Relaxed structures: C2/c SrSiO3(10-1) on R-3m Sb2Te3(0001)

1 cell of SrSiO3(10-1) on 6 of Sb2Te3(0001), with [010] along [10-10]; the film is strained by +4.2% and −1.9% in the plane and −0.8% along its normal. The learned potential PET-MAD placed the film on the substrate, for up to three pairs of terminations. DFT then relaxed up to 6 Å on each side of the interface, with the rest of the substrate held and the rest of the film rigid, and the same atoms of each slab alone.

The interface (72 O, 36 Sb, 24 Si, 24 Sr and 54 Te atoms), relaxed in r2SCAN+rVV10:
210
Lattice="0 7.4168 0 -12.8462 0 0 0 0 64" pbc="T T F"
Te -12.841 0 7.464
Te -8.559 0 7.464
Te -4.277 0 7.464
Te -10.7 3.709 7.464
Te -6.418 3.709 7.464
Te -2.136 3.709 7.464
Sb -10.701 1.239 9.155
Sb -6.419 1.239 9.155
Sb -2.137 1.239 9.155
Sb -12.842 4.948 9.155
Sb -8.56 4.948 9.155
Sb -4.278 4.948 9.155
Te -12.844 2.474 11.127
Te -8.562 2.474 11.127
Te -4.28 2.474 11.127
Te -10.703 6.183 11.127
Te -6.421 6.183 11.127
Te -2.139 6.183 11.127
Sb -8.564 0 13.095
Sb -4.282 0 13.095
Sb 0 0 13.095
Sb -10.705 3.708 13.095
Sb -6.423 3.708 13.095
Sb -2.141 3.708 13.095
Te -10.705 1.236 14.796
Te -6.423 1.236 14.796
Te -2.141 1.236 14.796
Te -8.564 4.944 14.796
Te -4.282 4.944 14.796
Te 0 4.944 14.796
Te -8.564 2.472 17.825
Te -4.282 2.472 17.825
Te 0 2.472 17.825
Te -10.705 6.181 17.825
Te -6.423 6.181 17.825
Te -2.141 6.181 17.825
Sb -8.564 0 19.526
Sb -4.282 0 19.526
Sb 0 0 19.526
Sb -10.705 3.708 19.526
Sb -6.423 3.708 19.526
Sb -2.141 3.708 19.526
Te -10.705 1.236 21.5
Te -6.423 1.236 21.5
Te -2.141 1.236 21.5
Te -8.564 4.944 21.5
Te -4.282 4.944 21.5
Te 0 4.944 21.5
Sb -8.564 2.472 23.473
Sb -4.282 2.472 23.473
Sb 0 2.472 23.473
Sb -10.705 6.181 23.473
Sb -6.423 6.181 23.473
Sb -2.141 6.181 23.473
Te -8.564 0 25.174
Te -4.282 0 25.174
Te 0 0 25.174
Te -10.705 3.708 25.174
Te -6.423 3.708 25.174
Te -2.141 3.708 25.174
Te -10.705 1.236 28.203
Te -6.423 1.236 28.203
Te -2.141 1.236 28.203
Te -8.564 4.944 28.203
Te -4.282 4.944 28.203
Te 0 4.944 28.203
Sb -8.564 2.472 29.904
Sb -4.282 2.472 29.904
Sb 0 2.472 29.904
Sb -10.705 6.181 29.904
Sb -6.423 6.181 29.904
Sb -2.141 6.181 29.904
Te -6.433 3.682 31.841
Te -0.003 7.399 31.816
Te -8.563 0.009 31.922
Te -4.292 0.013 31.911
Te -10.718 3.712 31.92
Te -2.121 3.723 31.904
Sb -10.723 1.274 33.841
Sb -4.275 5.011 33.839
Sb -6.44 1.209 33.903
Sb -2.131 1.27 33.856
Sb -0.016 4.936 33.909
Sb -8.598 4.955 33.885
Te -8.639 2.44 35.527
Te -4.203 2.484 35.513
Te -2.212 6.178 35.545
Te -0.028 2.517 35.57
Te -10.654 6.141 35.602
Te -6.415 6.164 35.58
O -0.029 7.376 37.448
O -6.466 1.792 37.494
Sr -10.89 1.123 38.447
Sr -4.487 0.645 38.48
Si -7.211 2.392 38.745
Si -0.781 6.798 38.71
O -7.109 4.054 38.9
O -0.681 5.136 38.886
O -8.732 2.045 39.13
O -11.542 3.286 39.127
O -5.115 5.892 39.124
O -2.3 7.154 39.097
Si -12.699 4.083 39.864
Si -6.276 5.11 39.871
O -6.324 1.783 40.05
Sr -9.466 4.474 39.978
Sr -3.036 4.725 39.981
O -12.738 7.416 40.011
O -3.821 2.127 40.613
O -10.243 7.066 40.597
O -0.958 3.315 40.733
O -7.376 5.888 40.737
O -5.455 4.126 40.961
O -11.884 5.076 40.952
Si -5.292 2.479 41.147
Si -11.719 6.725 41.125
Sr -8.189 0.724 41.417
Sr -1.749 1.058 41.408
O -8.99 3.375 42.042
O -2.56 5.818 42.051
O -5.877 2.124 42.58
O -12.307 7.101 42.553
Sr -0.42 4.512 43.124
Sr -6.835 4.694 43.123
Si -9.707 3.028 43.419
Si -3.284 6.184 43.42
O -3.157 0.427 43.609
O -9.592 1.365 43.619
O -1.263 2.216 43.748
O -11.192 3.447 43.806
O -4.783 5.816 43.796
O -7.688 6.979 43.76
Si -8.771 0.326 44.643
Sr -11.982 0.896 44.641
Sr -5.56 0.896 44.64
Si -2.345 1.467 44.638
O -8.757 3.686 44.63
O -2.361 5.522 44.65
O -3.427 2.232 45.522
O -6.333 3.39 45.477
O -12.772 5.761 45.473
O -9.853 6.989 45.532
O -1.523 0.426 45.661
O -7.963 1.365 45.674
Si -7.832 3.026 45.859
Si -1.41 6.181 45.861
Sr -10.693 4.699 46.146
Sr -4.285 4.513 46.154
O -11.578 2.094 46.769
O -5.172 7.077 46.75
O -8.554 3.416 47.224
O -2.12 5.843 47.245
Sr -9.449 0.797 47.846
Sr -3.011 0.987 47.84
Si -12.305 2.476 48.134
Si -5.883 6.736 48.133
O -12.178 4.136 48.323
O -5.767 5.074 48.332
O -0.958 2.108 48.509
O -3.863 3.271 48.474
O -10.284 5.925 48.461
O -7.367 7.156 48.52
O -4.933 7.395 49.343
O -11.383 1.813 49.364
Si -4.947 4.034 49.357
Sr -8.157 4.604 49.355
Sr -1.735 4.605 49.354
Si -11.366 5.176 49.352
O -8.947 2.053 50.186
O -6.028 3.281 50.245
O -12.448 5.94 50.235
O -2.508 7.098 50.191
O -10.544 4.135 50.375
O -4.138 5.074 50.388
Si -10.432 2.472 50.574
Si -4.007 6.734 50.572
Sr -0.46 0.805 50.868
Sr -6.868 0.991 50.86
O -1.388 3.39 51.437
O -7.812 5.825 51.433
O -4.724 7.094 51.941
O -11.145 2.14 51.953
Sr -5.522 4.432 52.599
Sr -11.943 4.778 52.597
Si -1.963 3.028 52.873
Si -8.385 6.189 52.869
O -8.242 0.423 53.044
O -1.822 1.376 53.047
O -6.321 2.183 53.261
O -12.747 7.032 53.255
O -3.434 3.392 53.4
O -9.856 5.824 53.396
Sr -4.241 0.744 54.005
Sr -10.664 1.051 54.001
O -0.919 3.706 53.968
O -7.342 5.509 53.965
Si -0.994 0.391 54.134
Si -7.417 1.406 54.135
O -8.575 2.195 54.876
O -2.151 7.014 54.872
O -11.407 3.458 55.017
O -4.984 5.756 55.019
O -6.572 0.369 55.108
O -0.149 1.426 55.107
Si -0.096 3.09 55.336
Si -6.52 6.121 55.335
Sr -9.184 4.368 55.509
Sr -2.759 4.844 55.514
O -0.934 3.644 56.538
O -7.36 5.565 56.534

The strained slab of C2/c SrSiO3(10-1) alone (72 O, 24 Si and 24 Sr atoms), relaxed in r2SCAN+rVV10:
120
Lattice="0 7.4168 0 -12.8462 0 0 0 0 33.6" pbc="T T F"
O -6.339 1.879 7.263
O -12.778 7.368 7.263
Sr -4.494 0.684 8.273
Sr -10.92 1.132 8.275
Si -7.176 2.428 8.469
Si -0.756 6.806 8.472
O -7.113 4.092 8.698
O -0.687 5.142 8.696
O -8.713 2.065 8.79
O -2.292 7.165 8.801
O -11.542 3.3 8.938
O -5.12 5.933 8.937
Si -12.699 4.101 9.674
Si -6.277 5.133 9.673
O -6.355 1.815 9.835
Sr -9.451 4.459 9.789
Sr -3.031 4.768 9.787
O -12.775 7.416 9.836
O -3.836 2.129 10.391
O -10.258 7.103 10.395
O -0.955 3.332 10.549
O -7.377 5.9 10.553
O -5.449 4.142 10.755
O -11.874 5.09 10.758
Si -5.307 2.49 10.927
Si -11.729 6.741 10.931
Sr -8.181 0.74 11.205
Sr -1.757 1.078 11.203
O -8.98 3.375 11.842
O -2.551 5.842 11.853
O -5.878 2.129 12.366
O -12.3 7.105 12.369
Sr -0.41 4.528 12.928
Sr -6.824 4.709 12.922
Si -9.699 3.042 13.222
Si -3.276 6.199 13.224
O -3.148 0.442 13.412
O -9.584 1.38 13.422
O -1.254 2.231 13.551
O -11.184 3.462 13.61
O -4.775 5.831 13.599
O -7.679 6.994 13.563
Si -8.763 0.34 14.447
Sr -11.973 0.91 14.444
Sr -5.551 0.911 14.443
Si -2.337 1.482 14.442
O -8.749 3.701 14.433
O -2.353 5.536 14.454
O -3.418 2.246 15.325
O -6.324 3.405 15.281
O -12.764 5.776 15.276
O -9.845 7.004 15.335
O -1.514 0.441 15.464
O -7.954 1.38 15.477
Si -7.823 3.04 15.662
Si -1.402 6.195 15.664
Sr -10.684 4.713 15.949
Sr -4.276 4.528 15.957
O -11.569 2.108 16.572
O -5.163 7.092 16.553
O -8.545 3.431 17.027
O -2.111 5.857 17.048
Sr -9.44 0.811 17.65
Sr -3.002 1.002 17.643
Si -12.297 2.491 17.937
Si -5.874 6.75 17.936
O -12.169 4.151 18.126
O -5.759 5.088 18.135
O -0.95 2.122 18.312
O -3.854 3.285 18.277
O -10.275 5.939 18.264
O -7.359 7.17 18.323
O -4.924 7.409 19.147
O -11.374 1.828 19.167
Si -4.938 4.048 19.16
Sr -8.148 4.619 19.158
Sr -1.726 4.619 19.157
Si -11.358 5.19 19.155
O -8.939 2.067 19.989
O -6.02 3.296 20.049
O -12.44 5.955 20.038
O -2.499 7.113 19.994
O -10.536 4.149 20.178
O -4.129 5.088 20.191
Si -10.423 2.487 20.378
Si -3.998 6.749 20.375
Sr -0.451 0.819 20.671
Sr -6.859 1.005 20.663
O -1.38 3.405 21.24
O -7.803 5.839 21.236
O -4.715 7.109 21.744
O -11.136 2.155 21.756
Sr -5.514 4.447 22.403
Sr -11.935 4.793 22.4
Si -1.954 3.043 22.676
Si -8.376 6.203 22.672
O -8.233 0.438 22.847
O -1.813 1.39 22.85
O -6.313 2.198 23.064
O -12.739 7.047 23.058
O -3.425 3.406 23.203
O -9.847 5.839 23.199
Sr -4.233 0.758 23.808
Sr -10.655 1.065 23.805
O -0.91 3.721 23.771
O -7.333 5.524 23.768
Si -0.985 0.405 23.937
Si -7.408 1.421 23.938
O -8.566 2.209 24.679
O -2.142 7.029 24.676
O -11.399 3.473 24.82
O -4.975 5.77 24.822
O -6.564 0.384 24.911
O -0.14 1.441 24.91
Si -0.087 3.104 25.139
Si -6.511 6.136 25.138
Sr -9.175 4.383 25.312
Sr -2.751 4.858 25.317
O -0.925 3.659 26.341
O -7.351 5.58 26.337
